Relaxed point defects in Hf7ZrO16 (I-4m2)

Each is one defect in a periodic cell, named by the atoms that it adds and removes. Nearby atoms may have rearranged, and its site needn't be the most stable one. Unless it was free, the lattice is the bulk crystal's, which may come from another functional.

One O vacancy (Hf28O63Zr4), relaxed in r2SCAN:
95
Lattice="-7.1596 -7.1596 0 0 -14.3193 0 -14.3193 -14.3193 10.4115" pbc="T T T"
Hf -7.173 -21.479 0.03
Hf -7.166 -17.862 0.008
Zr -3.585 -17.874 0.004
Hf -7.166 -10.777 0.008
Zr -3.585 -10.764 0.004
Hf -3.575 -7.16 0.019
O -7.162 -19.654 1.017
O -7.265 -16.079 1.031
O -3.567 -16.07 1.049
O -7.265 -12.559 1.031
O -3.567 -12.568 1.049
O -7.162 -8.984 1.017
O -3.684 -8.965 1.01
O -3.684 -5.354 1.01
O -8.889 -21.479 1.592
O -8.994 -17.892 1.607
O -5.417 -17.823 1.57
O -9.083 -14.319 1.607
O -5.417 -14.319 1.579
O -5.417 -10.816 1.57
O -8.994 -10.746 1.607
O -5.442 -7.16 1.675
Hf -8.95 -23.26 2.611
Hf -8.95 -19.698 2.611
Hf -5.378 -19.637 2.563
Hf -8.938 -16.094 2.629
Hf -5.348 -16.077 2.644
Hf -5.348 -12.562 2.644
Hf -8.938 -12.544 2.629
Hf -5.378 -9.002 2.563
O -10.727 -23.305 3.643
O -10.727 -19.652 3.643
O -7.142 -19.749 3.629
O -7.148 -16.096 3.632
O -10.781 -16.019 3.615
O -10.781 -12.62 3.615
O -7.148 -12.542 3.632
O -7.142 -8.889 3.629
O -12.523 -25.078 4.177
O -12.487 -21.479 4.189
O -8.967 -21.479 4.186
O -12.523 -17.88 4.177
O -8.939 -17.866 4.192
O -8.946 -14.319 4.21
O -8.939 -10.773 4.192
Hf -10.849 -14.319 5.125
Hf -14.312 -25.079 5.212
Zr -14.321 -21.479 5.235
Hf -14.312 -17.879 5.212
Hf -10.737 -17.875 5.228
Zr -14.237 -14.319 5.153
Hf -10.737 -10.764 5.228
Hf -10.707 -21.479 5.254
O -14.323 -26.857 6.237
O -14.22 -23.318 6.23
O -10.744 -23.297 6.233
O -10.744 -19.661 6.233
O -14.22 -19.64 6.23
O -14.323 -16.101 6.237
O -10.644 -16.062 6.213
O -10.644 -12.576 6.213
O -12.501 -14.319 6.722
O -16.202 -28.639 6.828
O -16.089 -25.057 6.792
O -12.463 -25.109 6.788
O -12.49 -21.479 6.813
O -16.089 -17.901 6.792
O -12.463 -17.848 6.788
O -15.897 -21.479 6.852
Hf -16.114 -30.429 7.815
Hf -16.114 -26.848 7.815
Hf -16.115 -23.263 7.81
Hf -12.534 -23.288 7.793
Hf -16.115 -19.695 7.81
Hf -12.534 -19.669 7.793
Hf -12.541 -16.091 7.829
Hf -12.541 -12.548 7.829
O -17.905 -30.43 8.841
O -14.324 -26.873 8.83
O -17.905 -26.847 8.841
O -17.899 -23.253 8.82
O -14.314 -23.272 8.839
O -17.899 -19.705 8.82
O -14.314 -19.686 8.839
O -14.324 -16.085 8.83
O -19.708 -32.229 9.378
O -19.694 -28.639 9.393
O -16.114 -28.639 9.412
O -16.108 -25.061 9.393
O -19.708 -25.048 9.378
O -19.696 -21.479 9.405
O -16.123 -21.479 9.415
O -16.108 -17.897 9.393
Hf -17.907 -28.639 10.391
Hf -14.318 -21.479 10.396
